Relaxed structures: I4/mmm Y2BiO2(001) on Pnma Ni3B(010)

6 cells of Y2BiO2(001) on 4 of Ni3B(010), with [210] along [001]; the film is strained by +4.2% and −4.2% in the plane and +0.2% along its normal. The learned potential PET-MAD placed the film on the substrate, for up to three pairs of terminations. DFT then relaxed up to 6 Å on each side of the interface, with the rest of the substrate held and the rest of the film rigid, and the same atoms of each slab alone.

The strained slab of I4/mmm Y2BiO2(001) alone (12 Bi, 24 O and 24 Y atoms), relaxed in r2SCAN+rVV10:
60
Lattice="-8.6554 0 0 -4.3277 -10.2784 0 0 0 25.6" pbc="T T F"
Y -7.641 -9.612 7.239
Y -4.035 -7.898 7.239
Y -9.084 -6.186 7.239
Y -5.477 -4.472 7.239
Y -1.872 -2.759 7.239
Y -6.92 -1.046 7.239
O -5.838 -8.755 8.12
O -10.887 -7.042 8.12
O -7.28 -5.33 8.12
O -3.674 -3.616 8.121
O -8.723 -1.903 8.12
O -5.116 -0.19 8.121
O -11.969 -9.612 8.281
O -8.363 -7.899 8.281
O -4.756 -6.186 8.282
O -9.805 -4.473 8.281
O -6.199 -2.76 8.281
O -2.592 -1.046 8.282
Y -10.166 -8.755 9.437
Y -6.56 -7.042 9.437
Y -2.953 -5.329 9.437
Y -8.002 -3.616 9.437
Y -4.396 -1.903 9.438
Y -0.789 -0.19 9.437
Bi -7.642 -9.612 11.488
Bi -4.036 -7.899 11.488
Bi -9.085 -6.186 11.488
Bi -5.479 -4.473 11.488
Bi -1.872 -2.76 11.488
Bi -6.921 -1.047 11.488
Y -10.169 -8.758 13.689
Y -6.563 -7.045 13.689
Y -2.956 -5.332 13.689
Y -8.005 -3.619 13.689
Y -4.399 -1.906 13.689
Y -0.792 -0.193 13.689
O -11.97 -9.616 14.719
O -8.363 -7.903 14.719
O -4.757 -6.19 14.719
O -9.806 -4.477 14.719
O -6.199 -2.764 14.719
O -2.593 -1.051 14.719
O -5.839 -8.759 14.851
O -10.888 -7.046 14.851
O -7.282 -5.333 14.851
O -3.675 -3.62 14.851
O -8.724 -1.907 14.851
O -5.118 -0.194 14.851
Y -7.644 -9.617 15.901
Y -4.038 -7.904 15.901
Y -9.087 -6.191 15.901
Y -5.48 -4.478 15.901
Y -1.874 -2.765 15.901
Y -6.923 -1.052 15.901
Bi -10.158 -8.747 18.367
Bi -6.552 -7.034 18.367
Bi -2.946 -5.321 18.367
Bi -7.995 -3.608 18.367
Bi -4.388 -1.895 18.367
Bi -0.782 -0.182 18.367

The interface (32 B, 12 Bi, 96 Ni, 24 O and 24 Y atoms), relaxed in r2SCAN+rVV10:
188
Lattice="-8.6554 0 0 -4.3277 -10.2784 0 0 0 38.4" pbc="T T F"
Ni -10.099 -9.366 6.576
Ni -5.771 -9.366 6.576
Ni -9.376 -6.794 6.576
Ni -5.048 -6.794 6.576
Ni -10.099 -4.227 6.576
Ni -5.771 -4.227 6.576
Ni -5.048 -1.655 6.576
Ni -0.72 -1.655 6.576
Ni -12.272 -8.633 7.155
Ni -7.945 -8.633 7.155
Ni -7.202 -6.062 7.157
Ni -2.874 -6.062 7.157
Ni -7.945 -3.494 7.155
Ni -3.617 -3.494 7.155
Ni -7.202 -0.923 7.157
Ni -2.874 -0.923 7.157
B -11.095 -9.69 8.409
B -6.768 -9.69 8.409
B -8.381 -7.122 8.407
B -4.053 -7.122 8.407
B -6.768 -4.551 8.409
B -2.44 -4.551 8.409
B -8.381 -1.983 8.407
B -4.053 -1.983 8.407
Ni -10.277 -7.852 8.462
Ni -5.949 -7.852 8.462
Ni -9.197 -5.282 8.462
Ni -4.869 -5.282 8.462
Ni -5.949 -2.712 8.462
Ni -1.621 -2.712 8.462
Ni -4.869 -0.143 8.462
Ni -0.541 -0.143 8.462
Ni -7.995 -8.641 9.66
Ni -3.667 -8.641 9.66
Ni -7.154 -6.072 9.661
Ni -2.826 -6.072 9.661
Ni -7.994 -3.502 9.66
Ni -3.667 -3.502 9.66
Ni -7.154 -0.932 9.661
Ni -2.826 -0.932 9.661
Ni -10.157 -9.35 10.462
Ni -5.829 -9.35 10.462
Ni -9.319 -6.779 10.462
Ni -4.991 -6.779 10.462
Ni -10.157 -4.211 10.462
Ni -5.829 -4.211 10.462
Ni -9.319 -1.64 10.462
Ni -4.991 -1.64 10.462
Ni -12.418 -10.14 11.685
Ni -8.091 -10.14 11.685
B -8.922 -8.313 11.685
B -4.594 -8.313 11.685
Ni -11.384 -7.57 11.685
Ni -7.056 -7.57 11.685
B -10.553 -5.744 11.685
B -6.225 -5.744 11.685
Ni -8.091 -5.001 11.685
Ni -3.763 -5.001 11.685
B -8.922 -3.174 11.685
B -4.594 -3.174 11.685
Ni -7.056 -2.431 11.685
Ni -2.729 -2.431 11.685
B -6.225 -0.605 11.685
B -1.898 -0.605 11.685
Ni -10.15 -9.352 12.916
Ni -5.822 -9.352 12.916
Ni -9.325 -6.782 12.916
Ni -4.997 -6.782 12.916
Ni -10.15 -4.213 12.916
Ni -5.822 -4.213 12.916
Ni -9.325 -1.643 12.916
Ni -4.997 -1.643 12.916
Ni -7.982 -8.62 13.71
Ni -3.652 -8.641 13.696
Ni -7.164 -6.056 13.716
Ni -2.842 -6.062 13.7
Ni -7.984 -3.492 13.715
Ni -3.658 -3.496 13.71
Ni -7.166 -0.924 13.701
Ni -2.833 -0.931 13.704
B -11.05 -9.665 14.909
B -6.765 -9.651 14.913
B -8.393 -7.074 14.919
B -4.07 -7.102 14.903
B -6.775 -4.53 14.947
B -2.417 -4.527 14.907
B -8.405 -1.956 14.922
B -4.042 -1.973 14.943
Ni -10.248 -7.819 14.986
Ni -5.92 -7.845 15.002
Ni -9.224 -5.26 15.013
Ni -4.926 -5.295 14.989
Ni -5.913 -2.721 14.974
Ni -1.598 -2.715 15.026
Ni -4.865 -0.129 14.973
Ni -0.584 -0.135 15.005
Ni -3.687 -8.626 16.108
Ni -2.836 -6.032 16.13
Ni -3.698 -3.548 16.148
Ni -7.123 -0.943 16.114
Ni -2.776 -0.884 16.127
Ni -8.014 -8.565 16.162
Ni -7.124 -6.066 16.173
Ni -8.022 -3.472 16.167
Ni -10.185 -9.348 17.009
Ni -4.949 -1.649 17.017
Ni -4.962 -6.809 17.128
Ni -9.31 -6.668 17.136
Ni -5.865 -4.205 17.077
Ni -9.298 -1.631 17.146
Ni -5.874 -9.296 17.167
Ni -10.169 -4.205 17.194
B -4.367 -8.406 17.987
B -8.917 -8.298 18.044
B -10.862 -5.809 17.979
Ni -12.353 -10.17 18.096
Ni -8.169 -10.14 18.122
B -8.779 -3.202 18.14
B -4.564 -3.183 18.092
Ni -2.77 -2.416 18.062
B -6.206 -0.614 18.075
B -2.042 -0.622 18.076
Ni -7.141 -7.501 18.232
B -6.201 -5.767 18.191
Ni -7.984 -4.96 18.206
Ni -6.997 -2.389 18.175
Ni -11.273 -7.647 18.251
Ni -3.929 -4.998 18.309
Y -4.853 -7.382 20.486
Y -9.885 -5.694 20.49
Y -6.291 -3.991 20.511
Y -8.465 -9.119 20.64
Y -2.716 -2.258 20.636
Y -7.729 -0.578 20.628
O -3.05 -6.549 21.525
O -10.272 -9.985 21.608
O -6.648 -8.259 21.555
O -8.09 -4.838 21.551
O -4.504 -3.117 21.588
O -0.889 -1.413 21.582
O -4.145 -9.094 21.694
O -9.194 -7.378 21.708
O -5.567 -5.695 21.689
O -1.956 -4.007 21.68
O -7.011 -2.3 21.746
O -3.416 -0.549 21.78
Y -11.01 -8.238 22.746
Y -7.367 -6.537 22.735
Y -3.769 -4.854 22.729
Y -5.918 -9.954 22.773
Y -8.816 -3.151 22.756
Y -5.23 -1.428 22.805
Bi -8.462 -9.121 25.01
Bi -4.855 -7.408 25.01
Bi -9.904 -5.694 25.01
Bi -6.298 -3.982 25.01
Bi -2.692 -2.268 25.01
Bi -7.741 -0.555 25.01
Y -5.94 -9.98 27.212
Y -10.989 -8.267 27.212
Y -7.382 -6.554 27.212
Y -3.776 -4.841 27.212
Y -8.825 -3.128 27.212
Y -5.218 -1.415 27.212
O -4.134 -9.125 28.242
O -9.183 -7.412 28.242
O -5.576 -5.699 28.242
O -1.97 -3.986 28.242
O -7.019 -2.272 28.242
O -3.412 -0.559 28.242
O -10.265 -9.981 28.373
O -6.659 -8.268 28.373
O -3.052 -6.555 28.373
O -8.101 -4.841 28.373
O -4.495 -3.128 28.373
O -0.888 -1.415 28.373
Y -8.464 -9.126 29.423
Y -4.857 -7.413 29.423
Y -9.906 -5.7 29.423
Y -6.3 -3.987 29.423
Y -2.693 -2.274 29.423
Y -7.742 -0.56 29.423
Bi -5.929 -9.969 31.89
Bi -10.978 -8.256 31.89
Bi -7.372 -6.543 31.89
Bi -3.765 -4.83 31.89
Bi -8.814 -3.117 31.89
Bi -5.208 -1.404 31.89

The interface (32 B, 12 Bi, 96 Ni, 24 O and 24 Y atoms), relaxed in r2SCAN+rVV10:
188
Lattice="-8.6554 0 0 -4.3277 -10.2784 0 0 0 38.4" pbc="T T F"
Ni -10.262 -7.871 7.131
Ni -5.935 -7.871 7.131
Ni -9.217 -5.302 7.129
Ni -4.889 -5.302 7.129
Ni -5.935 -2.732 7.131
Ni -1.607 -2.732 7.131
Ni -4.889 -0.163 7.129
Ni -0.561 -0.163 7.129
B -10.988 -9.659 7.277
B -6.66 -9.659 7.277
B -8.49 -7.089 7.275
B -4.162 -7.089 7.275
B -6.66 -4.52 7.277
B -2.333 -4.52 7.277
B -8.49 -1.95 7.275
B -4.162 -1.95 7.275
Ni -8.014 -8.666 8.226
Ni -3.686 -8.666 8.226
Ni -7.138 -6.097 8.226
Ni -2.811 -6.097 8.226
Ni -8.014 -3.527 8.226
Ni -3.686 -3.527 8.226
Ni -7.138 -0.958 8.226
Ni -2.811 -0.958 8.226
Ni -10.167 -9.361 9.164
Ni -5.839 -9.361 9.164
Ni -9.313 -6.788 9.163
Ni -4.986 -6.788 9.163
Ni -10.167 -4.222 9.164
Ni -5.839 -4.222 9.164
Ni -9.313 -1.649 9.163
Ni -4.986 -1.649 9.163
Ni -12.411 -10.13 10.347
Ni -8.083 -10.13 10.347
Ni -11.393 -7.563 10.346
Ni -7.065 -7.563 10.346
Ni -8.084 -4.991 10.347
Ni -3.756 -4.991 10.347
Ni -7.066 -2.423 10.346
Ni -2.738 -2.423 10.346
B -8.911 -8.315 10.376
B -4.584 -8.315 10.376
B -10.569 -5.747 10.381
B -6.241 -5.747 10.381
B -8.911 -3.175 10.376
B -4.584 -3.175 10.376
B -6.241 -0.607 10.381
B -1.913 -0.607 10.381
Ni -10.15 -9.352 11.59
Ni -5.822 -9.352 11.59
Ni -9.325 -6.782 11.59
Ni -4.997 -6.782 11.59
Ni -10.15 -4.213 11.59
Ni -5.822 -4.213 11.59
Ni -9.325 -1.643 11.59
Ni -4.997 -1.643 11.59
Ni -7.986 -8.635 12.398
Ni -3.658 -8.635 12.398
Ni -7.161 -6.066 12.398
Ni -2.833 -6.066 12.398
Ni -7.986 -3.496 12.398
Ni -3.658 -3.496 12.398
Ni -7.161 -0.927 12.398
Ni -2.833 -0.927 12.398
B -11.085 -9.674 13.629
B -6.758 -9.674 13.629
Ni -10.254 -7.847 13.629
Ni -5.927 -7.847 13.629
B -8.389 -7.104 13.629
B -4.061 -7.104 13.629
Ni -9.22 -5.278 13.629
Ni -4.893 -5.278 13.629
B -6.758 -4.535 13.629
B -2.43 -4.535 13.629
Ni -5.927 -2.708 13.629
Ni -1.599 -2.708 13.629
B -8.389 -1.965 13.629
B -4.061 -1.965 13.629
Ni -4.893 -0.138 13.629
Ni -0.565 -0.138 13.629
Ni -7.149 -0.915 14.84
Ni -7.989 -8.618 14.864
Ni -3.64 -8.614 14.868
Ni -7.183 -6.065 14.875
Ni -2.836 -6.077 14.872
Ni -7.977 -3.511 14.863
Ni -3.646 -3.51 14.854
Ni -2.854 -0.905 14.855
Ni -5.816 -9.34 15.616
Ni -9.329 -1.652 15.614
Ni -4.999 -1.679 15.645
Ni -10.148 -9.319 15.665
Ni -9.342 -6.78 15.722
Ni -5.019 -6.799 15.676
Ni -10.125 -4.246 15.685
Ni -5.815 -4.231 15.677
B -6.237 -0.615 16.798
B -1.97 -0.618 16.796
Ni -12.416 -10.177 16.863
Ni -8.159 -10.137 16.922
B -4.574 -8.356 16.886
Ni -7.136 -7.559 16.93
B -6.176 -5.78 16.946
Ni -3.742 -4.989 16.892
B -8.886 -3.18 16.852
B -4.573 -3.181 16.911
Ni -7.073 -2.416 16.878
Ni -2.721 -2.433 16.853
B -9.006 -8.308 16.998
Ni -11.378 -7.557 16.993
B -10.543 -5.705 16.979
Ni -8.015 -5.009 16.989
Ni -5.987 -9.366 17.964
Ni -0.695 -1.608 17.996
Ni -10.279 -9.453 18.123
Ni -4.852 -6.828 18.105
Ni -5.796 -4.218 18.113
Ni -10.036 -4.134 18.148
Ni -5.106 -1.66 18.067
Ni -9.341 -6.734 18.203
Ni -3.896 -8.947 18.919
Ni -3.532 -3.334 18.864
Ni -8.185 -8.721 19.044
Ni -6.901 -6.315 19.033
Ni -2.857 -5.784 19.017
Ni -7.823 -3.339 18.972
Ni -2.884 -0.93 18.966
Ni -7.352 -0.953 19.158
Bi -10.839 -7.847 20.312
Bi -8.76 -5.288 20.308
Bi -6.041 -8.559 20.39
Bi -4.862 -4.833 20.401
Bi -5.091 -0.577 20.359
Bi -0.929 -2.035 20.469
Y -12.581 -10.033 22.674
Y -6.86 -3.223 22.658
Y -3.193 -1.488 22.75
Y -8.949 -8.348 22.783
Y -10.505 -4.923 22.806
Y -5.399 -6.635 22.885
O -5.042 -2.363 23.644
O -10.774 -9.214 23.703
O -8.656 -4.05 23.703
O -1.394 -0.614 23.707
O -7.193 -7.483 23.797
O -3.607 -5.78 23.813
O -7.544 -1.491 23.764
O -8.242 -10.074 23.884
O -4.63 -8.378 23.894
O -9.722 -6.633 23.878
O -6.159 -4.877 23.884
O -2.527 -3.188 23.897
Y -9.332 -2.329 24.925
Y -5.755 -0.66 24.907
Y -6.444 -9.222 24.986
Y -11.497 -7.519 24.985
Y -7.944 -5.745 24.98
Y -4.348 -4.029 24.973
Bi -12.602 -10.056 27.051
Bi -8.996 -8.343 27.051
Bi -5.389 -6.63 27.051
Bi -10.438 -4.917 27.051
Bi -6.832 -3.204 27.051
Bi -3.225 -1.491 27.051
Y -6.471 -9.2 29.1
Y -11.52 -7.487 29.1
Y -7.913 -5.774 29.1
Y -4.307 -4.061 29.1
Y -9.356 -2.348 29.1
Y -5.75 -0.635 29.1
O -8.27 -10.058 30.257
O -4.663 -8.345 30.257
O -9.713 -6.632 30.257
O -6.106 -4.918 30.257
O -2.5 -3.205 30.257
O -7.549 -1.492 30.257
O -10.797 -9.201 30.413
O -7.19 -7.487 30.413
O -3.584 -5.774 30.413
O -8.633 -4.061 30.413
O -5.026 -2.348 30.413
O -1.42 -0.635 30.413
Y -12.599 -10.057 31.304
Y -8.993 -8.344 31.304
Y -5.386 -6.631 31.304
Y -10.435 -4.918 31.304
Y -6.829 -3.205 31.304
Y -3.223 -1.492 31.304

The strained slab of I4/mmm Y2BiO2(001) alone (12 Bi, 24 O and 24 Y atoms), relaxed in r2SCAN+rVV10:
60
Lattice="-8.6554 0 0 -4.3277 -10.2784 0 0 0 25.6" pbc="T T F"
Bi -5.865 -9.268 7.177
Bi -11.753 -8.042 7.22
Bi -7.484 -5.186 7.206
Bi -8.87 -2.061 7.187
Bi -6.042 -0.814 7.235
Bi -4.701 -3.987 7.266
Y -9.021 -8.375 9.734
Y -5.379 -6.629 9.721
Y -10.419 -4.913 9.728
Y -12.589 -10.074 9.85
Y -6.814 -3.207 9.843
Y -3.231 -1.509 9.763
O -7.205 -7.508 10.716
O -3.557 -5.773 10.737
O -10.77 -9.199 10.829
O -9.712 -6.64 10.834
O -8.649 -4.08 10.808
O -4.993 -2.34 10.839
O -1.44 -0.66 10.811
O -8.272 -10.062 10.861
O -4.67 -8.326 10.944
O -2.489 -3.221 10.861
O -6.091 -4.951 10.956
O -7.542 -1.5 11.009
Y -7.908 -5.805 11.95
Y -6.478 -9.194 11.956
Y -11.515 -7.474 11.964
Y -4.282 -4.086 11.971
Y -9.362 -2.366 12.001
Y -5.726 -0.636 12.017
Bi -12.591 -10.066 14.134
Bi -8.984 -8.352 14.134
Bi -5.378 -6.639 14.134
Bi -10.427 -4.926 14.134
Bi -6.821 -3.213 14.134
Bi -3.214 -1.5 14.134
Y -6.46 -9.21 16.183
Y -11.508 -7.496 16.183
Y -7.902 -5.783 16.183
Y -4.296 -4.07 16.183
Y -9.345 -2.357 16.183
Y -5.738 -0.644 16.183
O -8.259 -10.067 17.34
O -4.652 -8.354 17.34
O -9.701 -6.641 17.34
O -6.095 -4.928 17.34
O -2.488 -3.215 17.34
O -7.537 -1.502 17.34
O -10.785 -9.21 17.496
O -7.179 -7.497 17.496
O -3.572 -5.784 17.496
O -8.621 -4.071 17.496
O -5.015 -2.357 17.496
O -1.409 -0.644 17.496
Y -12.588 -10.066 18.387
Y -8.982 -8.353 18.387
Y -5.375 -6.64 18.387
Y -10.424 -4.927 18.387
Y -6.818 -3.214 18.387
Y -3.211 -1.501 18.387
